Relaxed structures: Fm-3m Cu(110) on P63/mmc MnAs(10-11)

5 cells of Cu(110) on 2 of MnAs(10-11), with [001] along [1-210]; the film is strained by +4.7% and +3.7% in the plane and −2.3% along its normal. The learned potential PET-MAD placed the film on the substrate, for up to three pairs of terminations. DFT then relaxed up to 6 Å on each side of the interface, with the rest of the substrate held and the rest of the film rigid, and the same atoms of each slab alone.

The interface (20 As, 50 Cu and 20 Mn atoms), relaxed in r2SCAN+rVV10:
90
Lattice="3.736 0 0 0 13.0838 0 0 0 38.4" pbc="T T F"
As 0 0.843 6.798
As 1.868 7.385 6.798
Mn 1.868 2.612 7.032
Mn 0 9.154 7.032
As 0 4.381 7.267
As 1.868 10.923 7.267
Mn 1.868 0.141 8.438
Mn 0 6.683 8.438
As 1.868 2.443 9.61
As 0 8.985 9.61
Mn 0 4.212 9.845
Mn 1.868 10.754 9.845
As 1.868 5.981 10.079
As 0 12.523 10.079
Mn 0 1.741 11.251
Mn 1.868 8.283 11.251
As 0 4.044 12.422
As 1.868 10.585 12.422
Mn 1.868 5.812 12.657
Mn 0 12.354 12.657
As 1.868 1.039 12.891
As 0 7.581 12.891
Mn 1.868 3.341 14.063
Mn 0 9.883 14.063
As 1.868 5.626 15.233
As 0 12.174 15.236
Mn 1.869 0.856 15.436
Mn 0 7.403 15.393
As 0 2.638 15.671
As 1.868 9.181 15.678
Mn 0 4.926 16.909
Mn 1.869 11.466 16.908
As 3.732 7.355 17.886
As 1.871 0.72 18.022
Mn 0.002 2.426 18.219
Mn 1.866 9.03 18.287
As 1.87 4.064 18.626
As 0 10.645 18.716
Mn 1.862 6.464 19.207
Mn 0.003 12.996 19.465
Cu 1.874 2.376 20.527
Cu 1.873 10.604 20.549
Cu 1.876 8.172 20.841
Cu 1.875 4.821 20.931
Cu 1.872 13.044 20.991
Cu 0.008 6.483 21.739
Cu 0.005 1.265 21.887
Cu 0.008 9.214 21.925
Cu 0.005 11.742 21.929
Cu 0.007 3.744 21.962
Cu 1.874 2.543 23.076
Cu 1.876 7.778 23.149
Cu 1.875 10.418 23.081
Cu 1.875 5.2 23.201
Cu 1.874 13.022 23.291
Cu 0.007 6.492 24.334
Cu 0.007 1.269 24.376
Cu 0.007 3.873 24.389
Cu 0.007 9.093 24.365
Cu 0.007 11.69 24.39
Cu 1.875 2.555 25.57
Cu 1.875 5.191 25.614
Cu 1.875 7.784 25.596
Cu 1.875 10.399 25.577
Cu 1.875 13.017 25.652
Cu 0.007 1.246 26.827
Cu 0.007 3.863 26.827
Cu 0.007 6.48 26.827
Cu 0.007 9.097 26.827
Cu 0.007 11.713 26.827
Cu 1.875 2.555 28.044
Cu 1.875 5.171 28.044
Cu 1.875 7.788 28.044
Cu 1.875 10.405 28.044
Cu 1.875 13.022 28.044
Cu 0.007 1.247 29.236
Cu 0.007 3.864 29.236
Cu 0.007 6.481 29.236
Cu 0.007 9.097 29.236
Cu 0.007 11.714 29.236
Cu 1.873 2.551 30.54
Cu 1.873 5.168 30.54
Cu 1.873 7.785 30.54
Cu 1.873 10.402 30.54
Cu 1.873 13.018 30.54
Cu 0.004 1.24 31.597
Cu 0.004 3.857 31.597
Cu 0.004 6.474 31.597
Cu 0.004 9.091 31.597
Cu 0.004 11.707 31.597

The slab of P63/mmc MnAs(10-11) alone (20 As and 20 Mn atoms), relaxed in r2SCAN+rVV10:
40
Lattice="3.736 0 0 0 13.0838 0 0 0 25.92" pbc="T T F"
As 0 0.843 6.516
As 1.868 7.385 6.516
Mn 1.868 2.612 6.75
Mn 0 9.154 6.75
As 0 4.381 6.984
As 1.868 10.923 6.984
Mn 1.868 0.141 8.156
Mn 0 6.683 8.156
As 1.868 2.443 9.328
As 0 8.985 9.328
Mn 0 4.212 9.562
Mn 1.868 10.754 9.562
As 1.868 5.981 9.796
As 0 12.523 9.796
Mn 0 1.741 10.968
Mn 1.868 8.283 10.968
As 0 4.044 12.14
As 1.868 10.585 12.14
Mn 1.868 5.812 12.374
Mn 0 12.354 12.374
As 1.868 1.039 12.608
As 0 7.581 12.608
Mn 1.868 3.341 13.78
Mn 0 9.883 13.78
As 1.868 5.61 14.964
As 0 12.152 14.964
Mn 1.868 0.848 15.171
Mn 0 7.389 15.171
As 0 2.648 15.347
As 1.868 9.19 15.347
Mn 0 4.907 16.626
Mn 1.868 11.45 16.626
As 1.868 0.735 17.792
As 0 7.277 17.792
Mn 0 2.449 17.856
Mn 1.868 8.991 17.856
As 1.868 4.043 18.316
As 0 10.585 18.316
Mn 1.868 6.322 19.078
Mn 0 12.864 19.078

The strained slab of Fm-3m Cu(110) alone (50 Cu atoms), relaxed in r2SCAN+rVV10:
50
Lattice="3.736 0 0 0 13.0838 0 0 0 24" pbc="T T F"
Cu 1.875 2.549 6.609
Cu 1.875 5.166 6.609
Cu 1.875 7.782 6.609
Cu 1.875 10.399 6.609
Cu 1.875 13.016 6.609
Cu 0.007 1.241 7.663
Cu 0.007 3.858 7.663
Cu 0.007 6.474 7.663
Cu 0.007 9.091 7.663
Cu 0.007 11.708 7.663
Cu 1.875 2.549 8.954
Cu 1.875 5.166 8.954
Cu 1.875 7.783 8.954
Cu 1.875 10.4 8.954
Cu 1.875 13.017 8.954
Cu 0.007 1.241 10.154
Cu 0.007 3.858 10.154
Cu 0.007 6.475 10.154
Cu 0.007 9.091 10.154
Cu 0.007 11.708 10.154
Cu 1.875 2.55 11.387
Cu 1.875 5.166 11.387
Cu 1.875 7.783 11.387
Cu 1.875 10.4 11.387
Cu 1.875 13.017 11.387
Cu 0.006 1.242 12.607
Cu 0.006 3.858 12.607
Cu 0.006 6.475 12.607
Cu 0.006 9.092 12.607
Cu 0.006 11.709 12.607
Cu 1.875 2.55 13.824
Cu 1.875 5.167 13.824
Cu 1.875 7.784 13.824
Cu 1.875 10.4 13.824
Cu 1.875 13.017 13.824
Cu 0.007 1.242 15.016
Cu 0.007 3.859 15.016
Cu 0.007 6.476 15.016
Cu 0.007 9.093 15.016
Cu 0.007 11.709 15.016
Cu 1.873 2.547 16.321
Cu 1.873 5.163 16.321
Cu 1.873 7.78 16.321
Cu 1.873 10.397 16.321
Cu 1.873 13.014 16.321
Cu 0.004 1.236 17.378
Cu 0.004 3.852 17.378
Cu 0.004 6.469 17.378
Cu 0.004 9.086 17.378
Cu 0.004 11.703 17.378

The interface (20 As, 50 Cu and 20 Mn atoms), relaxed in r2SCAN+rVV10:
90
Lattice="3.736 0 0 0 13.0838 0 0 0 40.32" pbc="T T F"
Mn 1.868 5.083 7.437
Mn 0 11.625 7.437
As 0 0.843 8.609
As 1.868 7.385 8.609
Mn 1.868 2.612 8.843
Mn 0 9.154 8.843
As 0 4.381 9.078
As 1.868 10.923 9.078
Mn 1.868 0.141 10.249
Mn 0 6.683 10.249
As 1.868 2.443 11.421
As 0 8.985 11.421
Mn 0 4.212 11.655
Mn 1.868 10.754 11.655
As 1.868 5.981 11.89
As 0 12.523 11.89
Mn 0 1.741 13.061
Mn 1.868 8.283 13.061
As 0 4.044 14.233
As 1.868 10.585 14.233
Mn 1.868 5.812 14.467
Mn 0 12.354 14.467
As 1.868 1.039 14.702
As 0 7.581 14.702
Mn 1.867 3.367 15.848
Mn 3.735 9.917 15.849
As 1.866 5.709 17.064
As 3.733 12.217 17.062
Mn 1.865 0.915 17.277
Mn 3.735 7.494 17.353
As 1.866 9.28 17.447
As 3.734 2.691 17.455
Mn 3.735 5.002 18.699
Mn 1.862 11.55 18.772
As 1.865 0.779 19.861
Mn 1.861 8.937 19.866
Mn 3.732 2.402 19.972
As 3.728 7.253 20.129
As 1.866 4.142 20.175
As 3.723 10.677 20.46
Cu 1.838 7.589 21.947
Cu 1.843 2.463 21.984
Cu 1.845 10.368 22.039
Cu 1.837 12.959 22.029
Cu 1.833 5.118 22.231
Cu 3.705 9.03 23.118
Cu 3.707 1.216 23.171
Cu 3.704 3.772 23.222
Cu 3.703 6.435 23.236
Cu 3.708 11.676 23.161
Cu 1.835 2.518 24.424
Cu 1.835 7.792 24.382
Cu 1.836 10.38 24.431
Cu 1.837 12.986 24.417
Cu 1.832 5.174 24.537
Cu 3.702 1.222 25.649
Cu 3.703 9.096 25.621
Cu 3.703 11.7 25.639
Cu 3.7 3.858 25.673
Cu 3.7 6.501 25.677
Cu 1.832 2.546 26.877
Cu 1.832 5.183 26.925
Cu 1.833 7.805 26.865
Cu 1.833 10.402 26.879
Cu 1.833 13.007 26.878
Cu 3.7 1.248 28.111
Cu 3.7 3.865 28.111
Cu 3.7 6.481 28.111
Cu 3.7 9.098 28.111
Cu 3.7 11.715 28.111
Cu 1.833 2.556 29.328
Cu 1.833 5.173 29.328
Cu 1.833 7.79 29.328
Cu 1.833 10.406 29.328
Cu 1.833 13.023 29.328
Cu 3.701 1.248 30.52
Cu 3.701 3.865 30.52
Cu 3.701 6.482 30.52
Cu 3.701 9.099 30.52
Cu 3.701 11.716 30.52
Cu 1.831 2.553 31.825
Cu 1.831 5.17 31.825
Cu 1.831 7.786 31.825
Cu 1.831 10.403 31.825
Cu 1.831 13.02 31.825
Cu 3.698 1.242 32.881
Cu 3.698 3.859 32.881
Cu 3.698 6.475 32.881
Cu 3.698 9.092 32.881
Cu 3.698 11.709 32.881

The slab of P63/mmc MnAs(10-11) alone (20 As and 20 Mn atoms), relaxed in r2SCAN+rVV10:
40
Lattice="3.736 0 0 0 13.0838 0 0 0 25.92" pbc="T T F"
Mn 1.868 5.083 6.516
Mn 0 11.625 6.516
As 0 0.843 7.687
As 1.868 7.385 7.687
Mn 1.868 2.612 7.922
Mn 0 9.154 7.922
As 0 4.381 8.156
As 1.868 10.923 8.156
Mn 1.868 0.141 9.328
Mn 0 6.683 9.328
As 1.868 2.443 10.499
As 0 8.985 10.499
Mn 0 4.212 10.734
Mn 1.868 10.754 10.734
As 1.868 5.981 10.968
As 0 12.523 10.968
Mn 0 1.741 12.14
Mn 1.868 8.283 12.14
As 0 4.044 13.312
As 1.868 10.585 13.312
Mn 1.868 5.812 13.546
Mn 0 12.354 13.546
As 1.868 1.039 13.78
As 0 7.581 13.78
Mn 1.867 3.351 14.901
Mn 3.735 9.893 14.901
As 1.867 5.635 16.159
As 3.735 12.177 16.159
Mn 1.867 0.894 16.373
Mn 3.735 7.436 16.373
As 3.735 2.682 16.509
As 1.867 9.224 16.509
Mn 3.734 4.945 17.84
Mn 1.866 11.487 17.84
As 1.866 0.716 18.906
As 3.734 7.258 18.906
Mn 3.734 2.35 19.002
Mn 1.866 8.892 19.002
As 1.866 4.096 19.36
As 3.734 10.638 19.36
